Relaxed point defects in AsPB2 (I-42d)

Each is one defect in a periodic cell, named by the atoms that it adds and removes. Nearby atoms may have rearranged, and its site needn't be the most stable one. Unless it was free, the lattice is the bulk crystal's, which may come from another functional.

One P vacancy (As20B40P19, charge -1), loosely relaxed in r2SCAN:
79
Lattice="4.6596 0 9.3048 -9.3191 4.6596 0 -4.6596 -9.3191 0" pbc="T T T"
P -6.989 -2.336 0.021
As -9.312 0.003 0.001
As -4.653 -0.011 0.044
P -7.015 2.352 0.04
B -12.695 -3.45 1.067
B -1.272 -1.203 1.098
B -10.598 -5.81 1.185
B -5.91 -5.833 1.153
B -8.071 -3.51 1.177
B -3.402 -3.52 1.176
B -10.571 -1.161 1.158
B -5.916 -1.165 1.202
B -8.08 1.184 1.184
B -3.386 1.168 1.179
As -4.619 -7.009 2.269
P -6.973 -4.681 2.33
P -2.325 -4.668 2.344
P -11.703 -4.608 2.288
As -9.337 -2.341 2.335
As -4.634 -2.332 2.347
As -0.034 -2.29 2.302
P -7.005 0.016 2.344
P -2.269 -0.03 2.287
As -4.659 2.333 2.33
B 0.781 -0.698 3.333
B -0.783 0.749 3.334
B -8.099 -5.8 3.498
B -3.488 -5.772 3.489
B -10.51 -3.608 3.491
B -5.81 -3.596 3.498
B -1.17 -3.542 3.492
B -8.173 -1.073 3.497
B -3.464 -1.042 3.487
B -5.875 1.137 3.501
P -9.309 -4.698 4.648
P -0.038 -4.663 4.648
As -6.987 -2.335 4.647
P -4.661 0.035 4.644
As -2.166 2.187 4.618
As -7.138 2.467 4.621
As -2.463 -7.137 4.687
P -4.614 -4.657 4.65
As -2.191 -2.172 4.684
B -5.697 -5.862 5.815
B -1.138 -5.87 5.803
B -8.247 -3.51 5.805
B 1.039 -3.462 5.814
B -3.515 -3.437 5.804
B -5.728 -1.155 5.799
B -3.539 1.162 5.813
B -5.771 3.487 5.813
B -0.715 -0.776 5.986
B 0.662 0.702 5.995
As -6.992 0.02 6.938
P -4.702 -7.064 7.021
P -0.016 -6.998 6.956
As -6.977 -4.682 6.953
As -2.331 -4.661 6.977
P -4.631 -2.318 6.96
P 0.022 -2.285 7.023
As 2.291 -0.05 7.015
As -2.301 0.032 7.036
P -4.652 2.325 6.951
B -1.19 -8.061 8.122
B -3.5 -5.941 8.132
B -5.804 -3.402 8.105
B -1.171 -3.394 8.148
B -8.157 -1.239 8.101
B -5.818 1.236 8.12
B -3.498 3.407 8.127
B -3.481 -1.257 8.155
B 1.188 -1.303 8.218
B -1.206 1.281 8.236
P -6.966 -2.305 9.24
P -2.33 -6.988 9.299
As -9.328 -4.657 9.265
As -4.669 -4.668 9.299
As 0.003 -4.661 9.296
P 2.341 -2.379 9.304

One P vacancy (As20B40P19, charge -2, atomic moments summing to 0.5 μB), loosely relaxed in r2SCAN:
79
Lattice="4.6596 0 9.3048 -9.3191 4.6596 0 -4.6596 -9.3191 0" pbc="T T T"
As -4.656 -4.669 0.001
P -6.984 -2.337 0.015
As -9.312 0.006 0.005
As -4.648 -0.01 0.049
P -7.021 2.36 0.05
B -12.688 -3.44 1.056
B -1.274 -1.211 1.092
B -10.599 -5.805 1.194
B -5.912 -5.849 1.166
B -8.062 -3.513 1.166
B -3.4 -3.516 1.176
B -10.57 -1.159 1.158
B -5.914 -1.166 1.2
B -8.08 1.186 1.193
B -3.372 1.165 1.197
As -4.603 -7.02 2.288
P -6.977 -4.683 2.333
P -2.323 -4.663 2.34
P -11.697 -4.588 2.288
As -9.325 -2.339 2.325
As -4.633 -2.331 2.348
As -0.032 -2.287 2.303
P -6.995 0.016 2.344
P -2.245 -0.043 2.306
As -4.656 2.336 2.337
B 0.723 -0.621 3.274
B -0.651 0.632 3.281
B -8.127 -5.769 3.51
B -3.471 -5.757 3.488
B -10.503 -3.575 3.483
B -5.81 -3.598 3.497
B -1.167 -3.545 3.486
B -8.164 -1.068 3.493
B -3.459 -1.052 3.492
B -5.856 1.123 3.506
P -9.325 -4.674 4.645
P -0.011 -4.637 4.646
As -6.984 -2.335 4.646
P -4.65 0.03 4.648
As -2.22 2.225 4.623
As -7.103 2.457 4.618
As -2.4 -7.068 4.688
P -4.623 -4.668 4.651
As -2.211 -2.209 4.687
B -5.717 -5.859 5.814
B -1.093 -5.826 5.786
B -8.251 -3.502 5.805
B -3.533 -3.458 5.801
B 1.062 -3.45 5.811
B -5.724 -1.157 5.799
B -3.562 1.173 5.827
B -5.764 3.498 5.815
B 0.511 0.575 6.049
B -0.71 -0.759 6.058
As -6.989 0.021 6.938
P -4.724 -7.091 6.995
P -0.015 -6.984 6.95
As -6.978 -4.679 6.953
As -2.326 -4.668 6.969
P -4.633 -2.327 6.959
P 0.025 -2.298 7.03
As -2.325 0.034 7.049
As 2.257 -0.048 6.981
P -4.661 2.333 6.959
B -1.204 -8.06 8.099
B -3.506 -5.964 8.11
B -5.806 -3.403 8.105
B -1.171 -3.404 8.148
B -8.153 -1.239 8.103
B -5.821 1.24 8.125
B -3.501 3.411 8.13
B -3.49 -1.262 8.157
B 1.191 -1.308 8.219
B -1.219 1.286 8.247
P -6.959 -2.3 9.237
P -2.333 -6.996 9.295
As -9.334 -4.651 9.255
As -4.667 -4.677 9.29
P 2.338 -2.381 9.303

One As vacancy (As19B40P20, charge -3), relaxed in r2SCAN:
79
Lattice="4.6596 0 9.3048 -9.3191 4.6596 0 -4.6596 -9.3191 0" pbc="T T T"
As -4.672 -4.682 0.001
P -2.312 -2.33 0.001
B -3.408 -3.512 1.13
B -10.566 -1.155 1.139
B -10.572 -5.819 1.159
B -5.937 -5.84 1.16
B -8.066 -3.497 1.159
B -12.651 -3.428 1.151
B -5.916 -1.163 1.165
B -1.321 -1.228 1.167
B -8.047 1.182 1.157
B -3.401 1.158 1.154
As -4.646 -7.031 2.259
P -6.99 -4.67 2.321
P -2.323 -4.664 2.306
P -11.67 -4.64 2.27
As -9.323 -2.329 2.32
As -4.651 -2.337 2.315
As -0.016 -2.292 2.261
P -6.987 0.006 2.323
P -2.298 -0.023 2.267
As -4.655 2.327 2.314
B -3.5 -5.757 3.462
B -8.155 -5.741 3.496
B -10.481 -3.607 3.489
B -5.83 -3.59 3.49
B -1.142 -3.574 3.46
B -8.157 -1.074 3.492
B -3.493 -1.054 3.469
B 1.158 -1.064 3.454
B -5.825 1.082 3.493
B -1.159 1.064 3.46
P -4.658 -4.673 4.647
P -0.005 -4.653 4.639
As -2.322 -2.325 4.628
P -4.661 -0.004 4.649
P 0.008 0.002 4.631
As -6.988 2.351 4.648
As -2.322 -7.001 4.652
P -9.31 -4.664 4.666
As -6.998 -2.342 4.668
As -2.319 2.318 4.65
B -3.569 -8.174 5.828
B -5.738 -5.816 5.829
B -1.051 -5.831 5.818
B -3.577 -3.492 5.807
B 1.075 -3.49 5.807
B -5.747 -1.161 5.817
B -1.072 -1.163 5.805
B -3.6 1.165 5.818
B -5.725 3.499 5.842
B -8.253 -3.505 5.855
P -4.65 -6.995 6.984
P -0.026 -7.013 7.022
As -7.025 -4.676 7.038
As -2.324 -4.668 6.974
P -4.66 -2.331 6.971
P 0.009 -2.326 6.976
As -6.995 0.003 6.985
As -2.322 0.006 6.977
As 2.386 0.017 7.046
P -4.636 2.349 7.021
B -1.208 -7.989 8.148
B -5.839 -3.387 8.139
B -1.162 -3.404 8.14
B -8.161 -1.256 8.138
B -3.494 -1.255 8.14
B 1.187 -1.272 8.142
B -5.821 1.26 8.139
B -3.427 3.309 8.134
B -3.501 -5.906 8.16
B -1.145 1.247 8.161
P -2.329 -7 9.287
As -4.669 -4.642 9.295
P -7 -2.321 9.297
P -2.327 -2.331 9.299
As -4.635 0.018 9.299
As 0.024 -0.019 9.301
P -2.316 2.331 9.294

One As vacancy (As19B40P20, charge -1, atomic moments summing to 0.9 μB), loosely relaxed in r2SCAN:
79
Lattice="4.6596 0 9.3048 -9.3191 4.6596 0 -4.6596 -9.3191 0" pbc="T T T"
P -2.326 -2.334 -0.001
P -6.999 2.352 0.006
B -10.567 -5.824 1.169
B -5.916 -5.843 1.155
B -8.063 -3.5 1.158
B -3.415 -3.509 1.153
B -12.627 -3.449 1.199
B -1.321 -1.254 1.211
B -10.56 -1.159 1.155
B -5.913 -1.166 1.162
B -8.058 1.173 1.163
B -3.398 1.159 1.155
As -4.653 -7.028 2.284
P -11.643 -4.654 2.311
P -6.984 -4.672 2.317
P -2.323 -4.663 2.318
As -9.313 -2.333 2.322
As -4.658 -2.336 2.322
P -6.984 0.003 2.322
P -2.31 -0.008 2.296
As -9.315 2.347 2.302
As -4.649 2.326 2.317
B -3.499 -5.753 3.472
B -8.15 -5.741 3.49
B -10.47 -3.593 3.497
B -5.829 -3.59 3.486
B -1.153 -3.581 3.481
B -8.151 -1.074 3.487
B -3.487 -1.071 3.479
B 1.169 -1.071 3.477
B -5.82 1.079 3.489
B -1.161 1.065 3.473
As -2.326 -6.996 4.646
P -4.664 -4.667 4.648
As -2.323 -2.33 4.643
P -9.314 0.004 4.642
P 0.005 -0.001 4.639
As -6.986 2.334 4.648
As -2.32 2.324 4.648
P -9.306 -4.664 4.656
As -6.989 -2.334 4.653
P -4.657 0.005 4.651
B -3.586 -8.161 5.811
B -5.744 -5.821 5.82
B -1.066 -5.82 5.803
B -8.243 -3.495 5.825
B -3.581 -3.494 5.809
B 1.079 -3.493 5.813
B -5.737 -1.166 5.813
B -1.073 -1.164 5.81
B -3.585 1.172 5.82
B -5.734 3.497 5.819
P -4.66 -6.99 6.975
P -0.004 -6.996 6.98
As -7.014 -4.655 7.01
As -2.324 -4.664 6.969
P -4.656 -2.332 6.973
P 0.007 -2.328 6.976
As -6.988 -0.004 6.978
As -2.325 0.005 6.977
As 2.348 0.002 6.988
P -4.663 2.352 7.005
B -1.241 -7.983 8.05
B -3.495 -5.914 8.142
B -5.824 -3.4 8.138
B -1.163 -3.409 8.137
B -8.153 -1.264 8.14
B -3.491 -1.253 8.139
B 1.173 -1.256 8.142
B -5.829 1.255 8.142
B -1.169 1.26 8.148
B -3.461 3.377 8.129
P -2.316 -7.005 9.291
As -4.66 -4.661 9.299
As -0.002 -4.676 9.299
P -6.982 -2.336 9.3
P -2.324 -2.333 9.298
As -4.648 0.006 9.302
As 0.004 -0.003 9.301

One As vacancy (As19B40P20, charge -2, atomic moments summing to 0.5 μB), loosely relaxed in r2SCAN:
79
Lattice="4.6596 0 9.3048 -9.3191 4.6596 0 -4.6596 -9.3191 0" pbc="T T T"
P -2.304 -2.309 0.008
B -3.405 -3.503 1.133
B -10.581 -5.824 1.158
B -5.925 -5.845 1.159
B -8.064 -3.501 1.16
B -12.628 -3.415 1.22
B -10.559 -1.151 1.152
B -5.914 -1.164 1.16
B -1.306 -1.196 1.179
B -8.061 1.182 1.158
B -3.404 1.159 1.16
As -4.654 -7.017 2.296
P -11.653 -4.656 2.31
P -6.986 -4.674 2.319
P -2.319 -4.651 2.312
As -9.315 -2.331 2.321
As -4.649 -2.334 2.311
As -0.017 -2.286 2.271
P -6.988 0.008 2.316
P -2.308 -0.02 2.284
As -4.662 2.325 2.316
B -8.157 -5.743 3.49
B -3.49 -5.741 3.474
B -10.474 -3.593 3.498
B -5.824 -3.588 3.481
B -1.139 -3.572 3.47
B -8.15 -1.074 3.488
B -3.498 -1.06 3.476
B 1.16 -1.076 3.474
B -5.828 1.077 3.493
B -1.168 1.063 3.471
P -4.656 -4.67 4.64
As -2.327 -2.327 4.633
P -9.318 0.003 4.641
P -4.661 -0.003 4.65
P 0.002 -0.001 4.639
As -2.325 2.318 4.648
As -2.325 -6.995 4.656
P -9.311 -4.669 4.662
As -6.99 -2.339 4.656
As -6.988 2.339 4.654
B -3.579 -8.173 5.821
B -5.737 -5.819 5.817
B -1.053 -5.83 5.814
B -8.245 -3.502 5.831
B -3.579 -3.498 5.807
B 1.075 -3.495 5.814
B -5.745 -1.164 5.817
B -1.076 -1.167 5.81
B -3.602 1.166 5.815
B -5.731 3.492 5.833
P -4.657 -6.997 6.979
P -0.01 -7.014 7.001
As -7.016 -4.674 7.009
As -2.324 -4.671 6.973
P -4.661 -2.336 6.971
P 0.007 -2.329 6.978
As -6.989 0.002 6.985
As -2.329 0.003 6.972
As 2.366 0.006 7.015
P -4.639 2.352 7.008
B -1.216 -8.006 8.102
B -5.832 -3.405 8.139
B -1.164 -3.412 8.139
B -8.155 -1.263 8.137
B -3.496 -1.257 8.137
B 1.182 -1.265 8.142
B -5.826 1.271 8.138
B -3.445 3.346 8.106
B -3.495 -5.919 8.15
B -1.162 1.249 8.155
P -2.316 -7.014 9.294
As -4.664 -4.66 9.299
As -0.005 -4.681 9.302
P -6.984 -2.327 9.298
P -2.326 -2.332 9.298
As -4.649 0.016 9.294
As 0.013 -0.011 9.297
P -2.342 2.344 9.288

One B vacancy (As20B39P20, charge -3), relaxed in r2SCAN:
79
Lattice="4.6596 0 9.3048 -9.3191 4.6596 0 -4.6596 -9.3191 0" pbc="T T T"
P -6.976 -6.995 0.002
As -9.326 -4.653 -0.001
As -4.667 -4.69 0.005
P -11.664 -2.365 0.011
P -6.992 -2.33 0.001
P -2.337 -2.339 0.004
As -9.321 0.007 0.014
As -13.917 -4.612 0.073
B -10.591 -1.172 1.142
B -1.26 -1.171 1.131
B -10.578 -5.808 1.189
B -5.931 -5.828 1.198
B -8.081 -3.485 1.172
B -3.42 -3.512 1.156
B -5.917 -1.163 1.165
B -8.056 1.181 1.157
B -3.395 1.155 1.166
As -4.607 -7.04 2.253
P -6.999 -4.658 2.32
P -2.336 -4.674 2.321
P -11.665 -4.626 2.31
As -9.342 -2.328 2.329
As -4.66 -2.336 2.322
P -6.988 0.007 2.324
P -2.311 -0.008 2.315
As -9.311 2.348 2.313
As -4.653 2.328 2.314
B -8.158 -5.736 3.494
B -3.526 -5.738 3.482
B -10.483 -3.616 3.501
B -5.831 -3.588 3.491
B -1.156 -3.586 3.47
B -8.157 -1.078 3.486
B -3.492 -1.074 3.478
B 1.195 -1.065 3.485
B -5.823 1.08 3.49
B -1.164 1.097 3.476
As -2.333 -6.991 4.638
P -4.651 -4.661 4.647
As -2.318 -2.332 4.64
P -9.316 0 4.647
P -4.657 -0.002 4.646
P 0.002 0.009 4.63
As -2.327 2.319 4.646
P -9.31 -4.657 4.664
As -6.991 -2.335 4.656
As -6.999 2.332 4.652
B -3.592 -8.155 5.808
B -5.742 -5.821 5.814
B -1.073 -5.837 5.816
B -8.236 -3.506 5.834
B -3.578 -3.483 5.811
B 1.083 -3.496 5.816
B -5.736 -1.164 5.815
B -1.072 -1.157 5.809
B -3.602 1.167 5.818
B -5.738 3.491 5.82
P -4.657 -6.987 6.973
As -6.982 -4.662 6.998
As -2.324 -4.662 6.976
P -9.314 -2.34 6.993
P -4.645 -2.331 6.97
P 0.001 -2.332 6.974
As -7 -0.006 6.979
As -2.332 0.006 6.976
As 2.331 0.008 6.979
P -4.66 2.328 6.985
B -5.818 -3.376 8.138
B -1.162 -3.409 8.149
B -8.125 -1.269 8.147
B 1.164 -1.258 8.14
B -3.498 -1.246 8.146
B -5.834 1.252 8.143
B -1.167 1.263 8.146
B -3.523 3.409 8.148
B -1.16 -8.094 8.154
B -3.492 -5.916 8.151
As 0.002 0 9.304
P -2.325 2.352 9.303

One B vacancy (As20B39P20, charge -2, atomic moments summing to 0.6 μB), loosely relaxed in r2SCAN:
79
Lattice="4.6596 0 9.3048 -9.3191 4.6596 0 -4.6596 -9.3191 0" pbc="T T T"
P -6.991 -2.33 0
P -2.339 -2.339 0
As -9.313 0.006 0.007
P -6.984 2.363 0.011
As -4.67 -9.228 0.082
B -10.574 -1.173 1.138
B -1.27 -1.169 1.145
B -10.583 -5.788 1.19
B -5.922 -5.846 1.166
B -8.069 -3.495 1.168
B -3.418 -3.51 1.158
B -5.916 -1.163 1.166
B -8.054 1.182 1.158
B -3.408 1.161 1.164
As -4.656 -7.087 2.256
P -6.987 -4.672 2.32
P -2.327 -4.678 2.312
As -9.328 -2.333 2.33
As -4.663 -2.339 2.325
P -6.987 0.007 2.325
P -2.34 -0.016 2.321
As -9.31 2.344 2.316
As -4.661 2.336 2.317
P -11.662 -4.614 2.35
B -3.497 -5.784 3.45
B -8.152 -5.74 3.493
B -10.464 -3.615 3.514
B -5.828 -3.597 3.487
B -1.157 -3.586 3.473
B -8.152 -1.078 3.486
B -3.504 -1.078 3.491
B 1.197 -1.075 3.497
B -5.821 1.081 3.492
B -1.173 1.062 3.481
As -2.321 -7.001 4.645
P -4.654 -4.688 4.626
As -2.321 -2.336 4.641
P -9.315 -0.001 4.647
P 0.002 -0.009 4.642
As -2.325 2.324 4.647
P -9.297 -4.659 4.669
As -6.986 -2.335 4.655
P -4.659 0.005 4.657
As -6.992 2.326 4.658
B -3.593 -8.157 5.808
B -5.742 -5.826 5.811
B -1.074 -5.83 5.816
B -8.231 -3.501 5.834
B -3.574 -3.505 5.794
B 1.085 -3.495 5.815
B -5.735 -1.163 5.815
B -1.077 -1.165 5.816
B -3.587 1.179 5.827
B -5.732 3.494 5.821
P -4.661 -6.987 6.972
As -2.326 -4.663 6.975
As -6.975 -4.647 6.999
P -9.314 -2.331 6.985
P -4.643 -2.336 6.959
P 0.001 -2.337 6.976
As -6.995 0.001 6.975
As -2.327 0.006 6.98
As 2.326 0 6.971
P -4.654 2.357 7.005
B -1.181 -8.076 8.135
B -3.507 -5.908 8.144
B -5.809 -3.371 8.134
B -1.166 -3.408 8.148
B -8.124 -1.257 8.136
B 1.162 -1.257 8.14
B -3.493 -1.25 8.139
B -5.826 1.258 8.143
B -1.17 1.27 8.148
B -3.503 3.451 8.179
P -2.341 -6.99 9.291
As -0.002 -4.683 9.299
As -4.668 -4.644 9.304
P -6.999 -2.349 9.302
As -0.003 0.001 9.303

One interstitial P atom (As20B40P21, charge +1), loosely relaxed in r2SCAN:
81
Lattice="4.6596 0 9.3048 -9.3191 4.6596 0 -4.6596 -9.3191 0" pbc="T T T"
As -13.938 -4.639 0.024
P -2.325 -2.335 0.007
B -3.553 1.184 1.035
B -10.557 -5.812 1.142
B -12.607 -3.468 1.099
B -5.922 -1.169 1.148
B -5.95 -5.813 1.166
B -8.064 -3.488 1.159
B -3.396 -3.5 1.176
B -10.531 -1.152 1.157
B -1.267 -1.133 1.188
B -8.046 1.171 1.16
As -4.445 -6.775 2.201
P -2.642 -0.053 2.163
P -11.582 -4.651 2.323
P -7.011 -4.657 2.334
P -2.261 -4.624 2.324
As -4.696 -2.374 2.313
As -9.296 -2.317 2.33
P -6.974 -0.003 2.319
As -9.275 2.338 2.341
As -4.689 2.336 2.303
P -0.251 0.572 3.106
B -1.908 1.136 3.376
B -8.228 -5.687 3.476
B -3.415 -5.651 3.525
B -10.471 -3.555 3.498
B -5.843 -3.601 3.493
B -1.107 -3.566 3.49
B -8.133 -1.072 3.49
B -3.569 -1.139 3.491
B -5.786 1.035 3.479
B -8.009 3.499 3.54
P -4.64 -4.637 4.645
As -2.286 -2.314 4.62
P -4.666 -0.029 4.647
As -2.294 -6.965 4.67
As -7.128 -6.898 4.71
P -9.336 -4.627 4.66
As -6.984 -2.335 4.654
P -9.283 0.004 4.653
As -6.891 2.256 4.674
P 0.312 -0.136 4.945
B -5.702 -5.831 5.795
B -1.038 -5.814 5.823
B -8.231 -3.493 5.821
B -3.548 -3.471 5.8
B 1.104 -3.505 5.823
B -5.738 -1.175 5.818
B -1.059 -1.173 5.848
B -3.642 1.15 5.839
B -5.709 3.495 5.836
B -3.453 -8.114 5.944
As -2.338 0.018 6.949
P -4.642 -6.982 6.985
As -6.964 -4.659 6.971
As -2.304 -4.652 6.965
P 0.025 -2.353 6.992
P -9.288 -2.326 6.991
P -4.621 -2.321 6.952
As -6.972 -0.005 6.987
P -4.661 2.332 7.007
As 2.414 -0.001 7.057
B -3.476 -5.896 8.134
B -5.769 -3.406 8.103
B -1.157 -3.409 8.147
B -8.126 -1.256 8.146
B 1.173 -1.255 8.148
B -3.482 -1.245 8.128
B -1.199 1.27 8.097
B -3.483 3.416 8.148
B -1.109 -8.054 8.184
B -5.824 1.257 8.155
As -0.074 -0.004 9.219
P -2.333 -6.998 9.293
As -4.634 -4.655 9.292
As 0.015 -4.663 9.301
P -6.899 -2.317 9.252
P -2.326 -2.33 9.294
As -4.632 0.014 9.301
P -2.322 2.341 9.295

One interstitial P atom (As20B40P21, charge +3), loosely relaxed in r2SCAN:
81
Lattice="4.6596 0 9.3048 -9.3191 4.6596 0 -4.6596 -9.3191 0" pbc="T T T"
As -13.943 -4.662 0.027
As -4.649 -4.673 0.005
P -2.343 -2.363 0.001
P -7.015 -2.341 0.027
As -9.358 -0.009 0.01
B -10.475 -5.824 1.076
B -5.949 -5.789 1.136
B -12.662 -3.496 1.133
B -1.261 -1.18 1.127
B -8.059 1.13 1.133
B -3.463 1.167 1.096
B -8.074 -3.486 1.195
B -3.41 -3.505 1.189
B -10.581 -1.166 1.182
B -5.915 -1.167 1.171
As -4.628 -6.904 2.242
P -11.499 -4.671 2.18
P -2.444 -0.025 2.188
As -9.351 2.256 2.244
P -6.995 -4.654 2.339
P -2.335 -4.664 2.346
As -9.328 -2.324 2.341
As -4.675 -2.341 2.327
P -7.001 0 2.328
As -4.661 2.329 2.309
B -1.368 1.159 3.248
B -7.996 3.492 3.18
B -8.151 -5.744 3.49
B -3.502 -5.736 3.518
B -10.469 -3.613 3.485
B -5.825 -3.583 3.506
B -1.155 -3.577 3.509
B -8.15 -1.072 3.496
B -3.51 -1.053 3.47
B -5.833 1.094 3.481
P 0.139 0.202 3.634
As -2.35 -2.312 4.642
P -9.325 -0.013 4.648
P -4.682 0.009 4.64
As -7.032 2.37 4.648
As -2.369 -7.045 4.664
P -9.316 -4.666 4.653
P -4.664 -4.66 4.661
As -6.996 -2.333 4.653
As -2.336 2.318 4.658
P 0.063 -0.108 5.568
B -5.712 -5.843 5.817
B -1.067 -5.841 5.811
B -8.23 -3.502 5.82
B -3.58 -3.489 5.816
B 1.048 -3.487 5.818
B -5.74 -1.16 5.806
B -3.596 1.151 5.814
B -5.736 3.512 5.821
B -1.255 -1.275 6.043
B -3.45 -8.08 6.127
As -6.987 -4.673 6.974
As -2.318 -4.668 6.954
P -9.307 -2.335 6.978
P -4.673 -2.33 6.966
As -6.992 0.008 6.957
P -4.671 2.332 6.979
P -4.675 -6.924 7.082
P -0.015 -2.404 7.073
As -2.452 0.025 7.085
As 2.454 -0.013 7.132
B -5.808 -3.414 8.124
B -8.141 -1.241 8.126
B -5.828 1.246 8.133
B -3.484 3.406 8.138
B -1.088 -8.045 8.217
B -3.46 -5.863 8.153
B -1.191 -3.445 8.198
B -3.546 -1.279 8.188
B 1.171 -1.265 8.178
B -1.196 1.256 8.158
P -2.335 -6.977 9.297
As -4.612 -4.632 9.276
P -6.972 -2.321 9.27
As -0.048 -0.008 9.286
P -2.337 2.331 9.304

One interstitial P atom (As20B40P21, charge -1), loosely relaxed in r2SCAN:
81
Lattice="4.6596 0 9.3048 -9.3191 4.6596 0 -4.6596 -9.3191 0" pbc="T T T"
P -7.012 -6.99 0.008
As -9.281 -4.618 0.003
P -6.898 -2.38 0.001
As -0.068 -0.024 0.017
As -4.708 0.054 0.013
P -6.899 2.44 0.037
P -10.355 0.352 0.371
B -5.944 -5.826 1.173
B -10.502 -5.738 1.175
B -12.797 -3.54 1.167
B -8.048 -3.461 1.155
B -3.49 -3.497 1.185
B -10.824 -1.257 1.208
B -5.9 -1.16 1.188
B -1.322 -1.186 1.153
B -3.426 1.173 1.18
B -7.784 1.265 1.292
As -4.705 -7.002 2.343
P -11.65 -4.652 2.315
P -7.009 -4.647 2.34
As -9.337 -2.274 2.272
P -2.354 -0.013 2.336
As -9.339 2.263 2.27
P -2.469 -4.694 2.398
As -4.692 -2.333 2.361
P -6.907 0.008 2.401
As -4.653 2.347 2.353
B -8.164 -5.727 3.514
B -10.495 -3.557 3.473
B -5.864 -3.577 3.521
B -1.224 -3.626 3.472
B -3.511 -1.085 3.51
B 1.17 -1.087 3.454
B -8.17 -1.049 3.482
B -1.193 1.059 3.499
B -3.604 -5.739 3.557
B -5.777 1.072 3.555
As -2.356 -6.982 4.646
P -0.045 -4.66 4.625
As -2.337 -2.347 4.64
P 0.029 -0.015 4.606
P -9.347 -4.659 4.662
P -4.72 -4.656 4.699
As -7.023 -2.323 4.671
P -4.64 -0.004 4.696
As -6.997 2.323 4.652
As -2.352 2.323 4.684
B -1.021 -1.194 5.731
B -3.598 -8.153 5.806
B -1.106 -5.827 5.805
B -8.278 -3.497 5.831
B -3.613 -3.491 5.831
B 1.022 -3.501 5.768
B -5.749 -1.156 5.843
B -5.75 3.472 5.847
B -5.78 -5.821 5.855
B -3.585 1.137 5.863
As -7.099 -0.024 6.919
As -2.213 -0.03 6.882
P -4.654 -6.975 6.978
P -0.052 -7.007 6.976
As -7.031 -4.668 7.008
As -2.336 -4.656 6.978
P -4.656 -2.318 7.009
P -0.011 -2.333 6.954
As 2.296 -0.003 6.979
P -4.698 2.256 7.07
B -3.28 -1.405 8.05
B -1.21 -8.075 8.15
B -3.495 -5.9 8.146
B -1.125 -3.449 8.14
B -8.201 -1.301 8.13
B 1.049 -1.175 8.136
B -6.168 1.313 8.086
B -1.16 1.303 8.145
B -5.838 -3.406 8.162
B -3.53 3.398 8.201
As -3.76 0.258 8.985
As -0.009 -4.7 9.302
P -7.079 -2.407 9.293
P 2.145 -2.244 9.289

One interstitial P atom (As20B40P21, charge +2, atomic moments summing to 0.6 μB), loosely relaxed in r2SCAN:
81
Lattice="4.6596 0 9.3048 -9.3191 4.6596 0 -4.6596 -9.3191 0" pbc="T T T"
As -13.942 -4.661 0.024
As -4.646 -4.676 0.008
P -7.01 -2.339 0.027
As -9.358 -0.015 0.012
B -10.485 -5.829 1.076
B -5.953 -5.794 1.14
B -12.664 -3.494 1.13
B -1.269 -1.179 1.125
B -8.063 1.13 1.13
B -3.475 1.17 1.088
B -8.077 -3.483 1.197
B -3.41 -3.507 1.187
B -10.587 -1.168 1.186
B -5.92 -1.168 1.171
As -4.615 -6.91 2.247
P -11.503 -4.67 2.183
P -2.447 -0.021 2.18
As -9.345 2.26 2.238
P -6.993 -4.654 2.342
P -2.332 -4.667 2.349
As -9.324 -2.32 2.348
As -4.668 -2.339 2.326
P -6.997 -0.002 2.325
As -4.659 2.33 2.309
B -1.386 1.147 3.243
B -8.008 3.497 3.177
B -8.154 -5.746 3.494
B -3.501 -5.736 3.525
B -10.472 -3.614 3.485
B -5.825 -3.584 3.502
B -1.153 -3.577 3.505
B -8.154 -1.069 3.497
B -3.511 -1.054 3.474
B -5.838 1.093 3.481
P 0.12 0.205 3.657
As -2.337 -2.312 4.641
P -4.679 0.009 4.637
As -7.022 2.369 4.639
As -2.353 -7.04 4.669
P -9.311 -4.665 4.655
P -4.661 -4.657 4.662
As -6.992 -2.332 4.651
P -9.318 -0.006 4.651
As -2.331 2.308 4.655
P 0.106 -0.143 5.58
B -5.715 -5.843 5.815
B -1.066 -5.838 5.813
B -8.233 -3.5 5.818
B -3.58 -3.487 5.813
B 1.047 -3.482 5.815
B -5.741 -1.163 5.804
B -3.605 1.15 5.815
B -5.741 3.514 5.823
B -3.451 -8.061 6.133
B -1.265 -1.272 6.055
As -6.985 -4.674 6.971
As -2.318 -4.666 6.959
P -9.301 -2.333 6.979
P -4.666 -2.33 6.966
As -6.987 0.01 6.955
P -4.669 2.331 6.974
P -4.665 -6.919 7.08
P -0.012 -2.405 7.071
As -2.451 0.01 7.075
As 2.451 -0.003 7.124
B -5.811 -3.413 8.121
B -8.141 -1.241 8.126
B -5.832 1.245 8.133
B -1.202 1.255 8.147
B -3.491 3.405 8.137
B -1.089 -8.04 8.217
B -3.471 -5.856 8.161
B -1.194 -3.449 8.198
B -3.555 -1.278 8.195
B 1.164 -1.264 8.178
P -2.333 -6.976 9.295
As -4.614 -4.626 9.288
P 2.321 -2.361 9.301
P -6.967 -2.319 9.27
As -0.049 -0.006 9.28
P -2.331 2.328 9.295
